Relaxed surfaces of Al4GeGaRu4 (Amm2)

Miller indices refer to the conventional cell with roughly a = 4.4 Å, b = 4.4 Å, c = 14.2 Å. A slab's termination, or an adsorbate's site, needn't be the most stable one. Unless it was free, the lattice is the bulk crystal's, which may come from another functional.

A (001) slab (4 Al, 1 Ga, 1 Ge and 4 Ru atoms), relaxed in RPBE with the first 2 atoms held:
10
Lattice="4.4124 0 0 0 4.4586 0 0 0 20.0758" pbc="T T F"
Al 2.206 0 9.999
Al 0 2.229 10.032
Ga 0 2.229 7.225
Al 2.206 0 7.293
Ru 0 0 8.475
Ru 2.206 2.229 8.469
Ru 0 0 11.58
Ru 2.206 2.229 11.573
Al 0 2.229 12.771
Ge 2.206 0 12.897

A (001) slab with H added as an adsorbate (8 Al, 2 Ga, 2 Ge, 1 H and 8 Ru atoms), relaxed in RPBE with the first 12 atoms held:
21
Lattice="4.4124 4.4586 0 -4.4124 4.4586 0 0 0 20.0758" pbc="T T F"
Ga 0 2.229 5.975
Al -2.206 4.459 6.043
Al 2.206 4.459 6.043
Ga 0 6.688 5.975
Ru 0 0 7.225
Ru -2.206 2.229 7.219
Ru 2.206 2.229 7.219
Ru 0 4.459 7.225
Al -2.206 4.459 8.749
Al 2.206 4.459 8.749
Al 0 2.229 8.782
Al 0 6.688 8.782
Ru 0 0.015 10.339
Ru -2.192 2.229 10.332
Ru 2.192 2.229 10.332
Ru 0 4.443 10.339
Ge -2.206 4.459 11.538
Ge 2.206 4.459 11.538
Al 0 6.688 11.484
Al 0 2.229 11.802
H 0 2.229 13.403

A (001) slab with H added as an adsorbate (8 Al, 2 Ga, 2 Ge, 1 H and 8 Ru atoms), relaxed in RPBE with the first 12 atoms held:
21
Lattice="4.4124 4.4586 0 -4.4124 4.4586 0 0 0 20.0758" pbc="T T F"
Ga 0 2.229 5.975
Al -2.206 4.459 6.043
Al 2.206 4.459 6.043
Ga 0 6.688 5.975
Ru 0 0 7.225
Ru -2.206 2.229 7.219
Ru 2.206 2.229 7.219
Ru 0 4.459 7.225
Al -2.206 4.459 8.749
Al 2.206 4.459 8.749
Al 0 2.229 8.782
Al 0 6.688 8.782
Ru -2.206 2.254 10.343
Ru -2.206 6.663 10.343
Ru -4.398 4.458 10.352
Ru -0.015 4.458 10.352
Al 0 2.229 11.519
Al 0 6.688 11.519
Ge 2.206 4.458 11.588
Ge -2.206 4.458 11.704
H -2.206 4.458 13.265

A (001) slab with CO added as an adsorbate (8 Al, 1 C, 2 Ga, 2 Ge, 1 O and 8 Ru atoms), relaxed in RPBE with the first 12 atoms held:
22
Lattice="4.4124 4.4586 0 -4.4124 4.4586 0 0 0 20.0758" pbc="T T F"
Ga 0 2.229 5.975
Al -2.206 4.459 6.043
Al 2.206 4.459 6.043
Ga 0 6.688 5.975
Ru 0 0 7.225
Ru -2.206 2.229 7.219
Ru 2.206 2.229 7.219
Ru 0 4.459 7.225
Al -2.206 4.459 8.749
Al 2.206 4.459 8.749
Al 0 2.229 8.782
Al 0 6.688 8.782
Ru 0 0.013 10.328
Ru -2.196 2.23 10.321
Ru 2.196 2.23 10.321
Ru 0 4.445 10.329
Al 0 6.688 11.494
Al 0 2.229 11.59
Ge -2.206 4.459 11.617
Ge 2.207 4.459 11.616
C -0.001 2.226 13.645
O -0.003 2.225 14.795

A (001) slab with CO added as an adsorbate (8 Al, 1 C, 2 Ga, 2 Ge, 1 O and 8 Ru atoms), relaxed in RPBE with the first 12 atoms held:
22
Lattice="4.4124 4.4586 0 -4.4124 4.4586 0 0 0 20.0758" pbc="T T F"
Ge -2.206 4.459 5.929
Ge 2.206 4.459 5.929
Al 0 2.229 6.055
Al 0 6.688 6.055
Ru 0 0 7.245
Ru 0 4.459 7.245
Ru -2.206 2.229 7.253
Ru 2.206 2.229 7.253
Al 0 2.229 8.794
Al -2.206 4.459 8.827
Al 2.206 4.459 8.827
Al 0 6.688 8.794
Ru -2.206 2.242 10.346
Ru -4.401 4.458 10.34
Ru -0.012 4.458 10.34
Ru -2.206 6.674 10.346
Al 2.206 4.458 11.499
Ga 0 2.229 11.578
Al -2.207 4.458 11.627
Ga 0 6.687 11.578
C -2.209 4.453 13.669
O -2.21 4.448 14.825
